Relaxed structures: Ca2Y2CAs2

Shear strain was applied to Ca2Y2CAs2 between [0001] and [1-100]. The strain is the decrease of the right angle between them, in hundredths of a radian. Indices refer to the conventional cell of the ordered crystal (P-6m2). Only the atoms relaxed in the strained cells.

Ca2Y2CAs2 (P-6m2), +1.5% shear strain between [0001] and [1-100], relaxed in PBEsol (GPAW):
{"group": "Cm", "cell": {"a": 7.201, "b": 4.157, "c": 11.759, "beta": 90.86}, "sites": [["As", "2a", 0.1653, 0.5, 0.6477], ["As", "2a", 0.1681, 0.5, 0.3523], ["C", "2a", 0.3334, 0, 0], ["Ca", "2a", 0.3329, 0, 0.7849], ["Ca", "2a", 0.3338, 0, 0.2151], ["Y", "2a", 0.1667, 0.5, 0], ["Y", "2a", 0.3331, 0, 0.5]]}

Ca2Y2CAs2 (P-6m2), +3% shear strain between [0001] and [1-100], relaxed in PBEsol (GPAW):
{"group": "Cm", "cell": {"a": 7.202, "b": 4.157, "c": 11.76, "beta": 91.72}, "sites": [["As", "2a", 0.164, 0.5, 0.6477], ["As", "2a", 0.1696, 0.5, 0.3522], ["C", "2a", 0.3336, 0, 0], ["Ca", "2a", 0.3324, 0, 0.7849], ["Ca", "2a", 0.3343, 0, 0.2151], ["Y", "2a", 0.167, 0.5, 0], ["Y", "2a", 0.3325, 0, 0.5]]}

Ca2Y2CAs2 (P-6m2), +4.5% shear strain between [0001] and [1-100], relaxed in PBEsol (GPAW):
{"group": "Cm", "cell": {"a": 7.203, "b": 4.157, "c": 11.762, "beta": 92.58}, "sites": [["As", "2a", 0.1626, 0.5, 0.6478], ["As", "2a", 0.1713, 0.5, 0.352], ["C", "2a", 0.3339, 0, 0], ["Ca", "2a", 0.3318, 0, 0.785], ["Ca", "2a", 0.3349, 0, 0.2151], ["Y", "2a", 0.1673, 0.5, 0], ["Y", "2a", 0.3314, 0, 0.5001]]}
